Relaxed structures: Ge/Al0.4375Ga0.5625As0.5P0.5 on GaAs(110)

Each layer is strained to the substrate's lattice, and an alloy is one quasirandom cell.

Bulk Al0.4375Ga0.5625As0.5P0.5, strained in its (110) plane (7 Al, 8 As, 9 Ga and 8 P atoms), relaxed in r2SCAN+rVV10:
32
Lattice="7.9917 0 0 0 11.302 0 0 0 7.7777" pbc="T T T"
Al 0.006 5.597 0.923
Ga 3.942 11.287 0.924
P 2.012 4.272 0.956
P 5.979 4.277 0.955
Al 3.989 5.642 0.966
P 2.013 9.867 0.957
As 5.98 9.876 0.963
Al 0.055 11.24 0.969
As 0.016 1.447 2.896
As 3.981 1.446 2.903
Al 2 2.908 2.915
Al 5.993 2.864 2.865
P 3.979 7.045 2.902
As 0.015 7.052 2.902
Al 5.938 8.413 2.917
Ga 2.051 8.463 2.872
Ga 3.992 0.036 4.914
P 2.014 4.271 4.876
As 5.979 4.271 4.874
Ga 0.054 5.647 4.915
Ga 3.944 5.688 4.867
As 2.012 9.877 4.875
As 5.977 9.878 4.871
Ga 0.002 11.295 4.864
As 0.014 1.447 6.825
P 3.983 1.444 6.823
Ga 2.049 2.86 6.804
P 0.014 7.052 6.824
P 3.982 7.051 6.819
Ga 2.002 8.419 6.849
Ga 5.99 8.381 6.805
Al 5.944 2.821 6.854

A superlattice of the two layers (14 Al, 16 As, 18 Ga, 64 Ge and 16 P atoms), relaxed in r2SCAN:
128
Lattice="7.9917 0 0 0 11.302 0 0 0 31.5428" pbc="T T T"
Ge 0.002 0.014 1.037
Ge 3.992 0.042 0.989
Ge 2.006 4.281 0.953
Ge 5.986 4.271 0.954
Ge 4 5.706 0.998
Ge 7.988 5.69 0.996
Ge 2.001 9.906 0.972
Ge 5.989 9.904 0.963
Ge 3.999 1.51 2.967
Ge 7.988 1.508 2.985
Ge 1.998 2.924 2.987
Ge 5.993 2.935 2.999
Ge 0 7.162 2.969
Ge 3.996 7.164 2.977
Ge 2.001 8.578 3.016
Ge 5.991 8.581 3.011
Ge -0.001 0.095 4.989
Ge 3.996 0.092 4.975
Ge 1.997 4.323 4.994
Ge 5.994 4.323 5.006
Ge -0.001 5.739 4.971
Ge 3.996 5.736 4.974
Ge 1.997 9.982 5.011
Ge 5.994 9.981 5.008
Ge 0 1.505 6.988
Ge 3.995 1.503 6.979
Ge 1.998 2.918 7
Ge 5.993 2.917 7.007
Ge 3.995 7.15 6.978
Ge 0 7.15 6.976
Ge 1.998 8.566 7.005
Ge 5.993 8.564 6.999
Ge 0 0.089 8.982
Ge 3.995 0.089 8.978
Ge 1.998 4.328 9.002
Ge 5.992 4.33 9.007
Ge 0 5.742 8.978
Ge 3.995 5.744 8.984
Ge 1.998 9.977 9.005
Ge 5.993 9.977 8.994
Ge 3.996 1.501 10.975
Ge 7.991 1.502 10.976
Ge 1.998 2.913 11.006
Ge 5.993 2.917 11.01
Ge 3.997 7.155 10.983
Ge 7.99 7.153 10.975
Ge 1.997 8.568 11.011
Ge 5.994 8.571 10.996
Ge 0 0.116 12.982
Ge 3.996 0.104 12.977
Ge 1.998 4.339 13.004
Ge 5.994 4.336 13.013
Ge 0.003 5.756 12.976
Ge 3.993 5.754 12.986
Ge 1.994 9.993 13.011
Ge 5.997 9.99 12.994
Ge 5.993 8.483 14.926
Ge 0.01 1.439 15.037
Ge 3.987 1.45 15.017
Ge 1.996 2.879 14.984
Ge 5.996 2.863 14.988
Ge 0.005 7.079 15.025
Ge 3.992 7.079 15.036
Ge 2.001 8.512 14.972
Al 0.003 5.525 16.945
Ga 3.941 11.236 16.924
P 2.005 4.196 16.973
P 5.988 4.195 16.957
Al 3.993 5.561 16.989
P 2.013 9.815 16.955
As 5.982 9.829 16.973
Al 0.055 11.196 16.953
As 0.018 1.362 18.905
As 3.98 1.361 18.923
Al 2.001 2.811 18.921
Al 5.993 2.762 18.856
As 0.014 6.964 18.924
P 3.978 6.953 18.923
Al 5.94 8.313 18.901
Ga 2.049 8.368 18.851
As 5.976 9.793 20.849
P 2.014 4.19 20.869
As 5.979 4.189 20.854
Ga 0.053 5.562 20.927
Ga 3.944 5.605 20.882
As 2.014 9.794 20.853
Ga 0.002 11.207 20.864
Ga 3.993 11.255 20.92
As 0.013 1.365 22.821
P 3.984 1.362 22.825
Al 5.945 2.739 22.833
Ga 2.05 2.777 22.792
P 0.014 6.972 22.829
P 3.983 6.972 22.824
Ga 2.002 8.339 22.831
Ga 5.992 8.3 22.791
P 2.012 4.193 24.713
P 5.98 4.196 24.706
Al 0.005 5.516 24.701
Al 3.991 5.559 24.739
P 2.013 9.79 24.711
As 5.983 9.796 24.726
Al 0.055 11.161 24.743
Ga 3.943 11.206 24.701
Al 5.994 2.782 26.61
Ga 2.051 8.379 26.619
As 0.017 1.368 26.671
As 3.981 1.369 26.678
Al 2.001 2.829 26.665
As 0.014 6.972 26.679
P 3.98 6.965 26.669
Al 5.939 8.33 26.677
P 2.015 4.191 28.612
As 5.978 4.194 28.603
Ga 3.945 5.605 28.633
As 2.014 9.784 28.614
As 5.976 9.789 28.627
Ga 0.003 11.187 28.625
Ga 0.052 5.556 28.689
Ga 3.991 11.238 28.676
As 0.012 1.388 30.552
P 3.981 1.373 30.566
Al 5.938 2.745 30.569
Ga 2.053 2.806 30.553
P 0.007 7.005 30.577
P 3.988 7.011 30.563
Ga 1.998 8.368 30.619
Ga 5.994 8.357 30.617
